Relaxed structures: P6/mmm NdGa2(10-12) on Pm-3m RbCaF3(100)

1 cell of NdGa2(10-12) on 2 of RbCaF3(100), with [1-210] along [010]; the film is strained by +4.9% and +4.5% in the plane and −3.2% along its normal. The learned potential PET-MAD placed the film on the substrate, for up to three pairs of terminations. DFT then relaxed up to 6 Å on each side of the interface, with the rest of the substrate held and the rest of the film rigid, and the same atoms of each slab alone.

The interface (10 Ca, 30 F, 14 Ga, 7 Nd and 10 Rb atoms), relaxed in r2SCAN+rVV10:
71
Lattice="4.4376 0 0 0 8.8753 0 0 0 48" pbc="T T F"
F 2.217 2.223 7.21
F 2.217 6.66 7.21
Rb 4.436 4.436 7.429
Rb 4.436 8.874 7.429
F 2.213 0 9.45
Ca 2.214 2.217 9.412
F 4.434 2.214 9.446
F 2.213 4.437 9.45
Ca 2.214 6.655 9.412
F 4.434 6.652 9.446
F 2.22 2.222 11.645
F 2.22 6.659 11.645
Rb 4.432 4.434 11.676
Rb 4.432 8.871 11.676
F 2.219 0 13.86
F 0 2.219 13.86
Ca 2.219 2.219 13.86
F 2.219 4.438 13.86
F 0 6.657 13.86
Ca 2.219 6.657 13.86
Rb 0 0 16.079
F 2.219 2.219 16.079
Rb 0 4.438 16.079
F 2.219 6.657 16.079
F 2.219 0 18.298
F 0 2.219 18.298
Ca 2.219 2.219 18.298
F 2.219 4.438 18.298
F 0 6.657 18.298
Ca 2.219 6.657 18.298
Rb 0 0 20.517
F 2.219 2.219 20.517
Rb 0 4.438 20.517
F 2.219 6.657 20.517
F 2.219 0 22.736
F 0 2.219 22.736
Ca 2.219 2.219 22.736
F 2.219 4.438 22.736
F 0 6.657 22.736
Ca 2.219 6.657 22.736
Rb 0.003 0.047 24.801
Rb 4.436 4.444 24.832
F 2.216 2.362 24.963
F 2.216 6.479 24.983
F 2.22 8.854 26.512
F 4.436 2.775 27.061
Ca 2.217 2.089 27.203
F 4.437 6.171 27.235
Ca 2.218 6.764 27.189
F 2.218 4.47 27.438
Nd 4.435 4.376 28.964
Ga 4.435 1.041 29.884
Ga 2.216 2.406 30.328
Nd 2.216 8.108 30.96
Ga 2.216 4.897 31.123
Ga 4.434 5.725 32.121
Nd 4.434 2.466 32.682
Ga 4.435 8.055 33.201
Ga 2.217 0.157 34
Nd 2.214 5.772 34.447
Ga 2.213 2.461 35.006
Ga 4.433 3.508 35.693
Nd 0.002 0.155 36.302
Ga 4.431 5.765 36.954
Ga 2.214 6.774 37.788
Nd 2.22 3.445 38.058
Ga 2.216 0.31 38.7
Ga 4.435 1.508 39.179
Nd 4.435 7.054 40.041
Ga 4.435 3.972 40.132
Ga 2.215 5.178 40.649

The strained slab of P6/mmm NdGa2(10-12) alone (14 Ga and 7 Nd atoms), relaxed in r2SCAN+rVV10:
21
Lattice="4.4376 0 0 0 8.8753 0 0 0 25.6" pbc="T T F"
Nd 4.433 4.35 7.158
Ga 4.434 1.036 7.791
Ga 2.215 2.389 7.861
Nd 2.215 7.991 8.705
Ga 2.214 4.714 9.213
Ga 4.433 5.821 9.914
Nd 4.434 2.532 10.571
Ga 4.435 8.146 10.978
Ga 2.217 0.197 11.834
Nd 2.214 5.813 12.302
Ga 2.214 2.502 12.86
Ga 4.433 3.549 13.548
Nd 0.002 0.196 14.156
Ga 4.431 5.806 14.808
Ga 2.215 6.815 15.642
Nd 2.221 3.486 15.912
Ga 2.216 0.35 16.554
Ga 4.435 1.549 17.034
Nd 4.435 7.094 17.895
Ga 4.436 4.013 17.986
Ga 2.215 5.219 18.503

The interface (10 Ca, 30 F, 14 Ga, 7 Nd and 10 Rb atoms), relaxed in r2SCAN+rVV10:
71
Lattice="4.4376 0 0 0 8.8753 0 0 0 48" pbc="T T F"
F 2.217 2.223 7.225
F 2.217 6.66 7.225
Rb 4.436 4.436 7.444
Rb 4.436 8.874 7.444
Ca 2.214 2.217 9.427
Ca 2.214 6.655 9.427
F 2.213 0 9.464
F 4.434 2.214 9.46
F 2.213 4.437 9.464
F 4.434 6.652 9.46
F 2.22 2.222 11.659
Rb 4.432 4.434 11.691
F 2.22 6.659 11.659
Rb 4.432 8.871 11.691
F 2.219 0 13.875
F 0 2.219 13.875
Ca 2.219 2.219 13.875
F 2.219 4.438 13.875
F 0 6.657 13.875
Ca 2.219 6.657 13.875
Rb 0 0 16.094
F 2.219 2.219 16.094
Rb 0 4.438 16.094
F 2.219 6.657 16.094
F 2.219 0 18.313
F 0 2.219 18.313
Ca 2.219 2.219 18.313
F 2.219 4.438 18.313
F 0 6.657 18.313
Ca 2.219 6.657 18.313
Rb 0 0 20.531
F 2.219 2.219 20.531
Rb 0 4.438 20.531
F 2.219 6.657 20.531
F 2.219 0 22.75
F 0 2.219 22.75
Ca 2.219 2.219 22.75
F 2.219 4.438 22.75
F 0 6.657 22.75
Ca 2.219 6.657 22.75
Rb 4.435 4.376 24.846
Rb 0 0.039 24.857
F 2.22 6.551 24.934
F 2.219 2.327 25.037
F 2.218 0.045 26.677
F 0 6.14 26.976
Ca 2.218 6.755 27.108
F 0.001 2.816 27.235
Ca 2.219 2.147 27.375
F 2.222 4.428 27.412
Nd 4.433 4.636 28.979
Ga 2.213 6.567 29.986
Ga 4.431 7.871 30.068
Ga 4.43 1.746 30.535
Ga 2.212 3 30.882
Nd 2.212 0.034 31.866
Ga 2.21 5.229 32.258
Ga 4.429 6.528 32.714
Nd 4.429 3.186 33.408
Ga 4.43 8.747 34.038
Ga 2.211 0.919 34.726
Nd 2.211 6.487 35.272
Ga 2.207 3.192 35.895
Ga 4.427 4.156 36.717
Nd 4.435 0.922 37.038
Ga 4.427 6.499 37.719
Ga 2.21 7.561 38.459
Nd 2.211 4.295 39.016
Ga 2.211 1.035 39.748
Ga 4.429 2.377 39.902
Nd 4.428 7.928 40.507

The strained slab of P6/mmm NdGa2(10-12) alone (14 Ga and 7 Nd atoms), relaxed in r2SCAN+rVV10:
21
Lattice="4.4376 0 0 0 8.8753 0 0 0 25.6" pbc="T T F"
Ga 2.202 6.944 7.17
Ga 4.421 8.174 7.743
Nd 4.421 5.115 7.88
Ga 4.421 1.802 8.63
Ga 2.202 2.956 9.197
Nd 2.203 8.725 9.758
Ga 2.203 5.358 10.088
Ga 4.421 6.343 10.955
Nd 4.421 3.154 11.524
Ga 4.422 8.657 12.04
Ga 2.204 0.829 12.728
Nd 2.204 6.397 13.274
Ga 2.199 3.102 13.897
Ga 4.419 4.066 14.718
Nd 4.428 0.833 15.039
Ga 4.42 6.409 15.72
Ga 2.202 7.471 16.461
Nd 2.203 4.205 17.017
Ga 2.203 0.945 17.749
Ga 4.422 2.287 17.904
Nd 4.42 7.839 18.509

The interface (10 Ca, 30 F, 14 Ga, 7 Nd and 10 Rb atoms), relaxed in r2SCAN+rVV10:
71
Lattice="4.4376 0 0 0 8.8753 0 0 0 48" pbc="T T F"
F 2.211 0 6.935
Ca 2.216 2.218 6.945
F 4.434 2.216 6.94
F 2.211 4.437 6.935
Ca 2.216 6.655 6.945
F 4.434 6.654 6.94
Rb 4.434 0 9.082
F 2.22 2.219 9.103
Rb 4.434 4.438 9.082
F 2.22 6.656 9.103
F 2.219 0 11.325
F 0 2.219 11.325
Ca 2.219 2.219 11.325
F 2.219 4.438 11.325
F 0 6.657 11.325
Ca 2.219 6.657 11.325
Rb 0 0 13.544
F 2.219 2.219 13.544
Rb 0 4.438 13.544
F 2.219 6.657 13.544
F 2.219 0 15.763
F 0 2.219 15.763
Ca 2.219 2.219 15.763
F 2.219 4.438 15.763
F 0 6.657 15.763
Ca 2.219 6.657 15.763
Rb 0 0 17.982
F 2.219 2.219 17.982
Rb 0 4.438 17.982
F 2.219 6.657 17.982
F 2.219 0 20.201
F 0 2.219 20.201
Ca 2.219 2.219 20.201
F 2.219 4.438 20.201
F 0 6.657 20.201
Ca 2.219 6.657 20.201
F 2.223 2.374 22.374
Rb 0.004 4.453 22.379
Rb 0.006 8.854 22.404
F 2.226 6.548 22.47
F 2.228 0 24.38
F 0.01 2.214 24.474
Ca 2.229 2.237 24.557
Ca 2.232 6.674 24.737
F 0.013 6.728 24.754
F 2.232 4.459 24.862
Rb 0.017 0.197 26.577
F 2.23 1.96 26.701
Rb 0.016 3.927 26.902
F 2.246 7.196 27.039
Nd 2.267 7.006 29.353
Ga 2.273 3.751 30.114
Ga 0.053 5.095 30.358
Nd 0.055 1.87 31.11
Ga 0.052 7.522 31.431
Ga 2.272 8.456 32.312
Nd 2.274 5.191 32.923
Ga 2.275 1.914 33.364
Ga 0.057 2.87 34.193
Nd 0.054 8.482 34.66
Ga 0.054 5.171 35.218
Ga 2.273 6.218 35.906
Nd 2.28 2.865 36.514
Ga 2.271 8.475 37.166
Ga 0.054 0.609 38
Nd 0.06 6.155 38.27
Ga 0.056 3.019 38.912
Ga 2.275 4.218 39.392
Nd 2.275 0.888 40.253
Ga 2.276 6.682 40.344
Ga 0.055 7.888 40.861
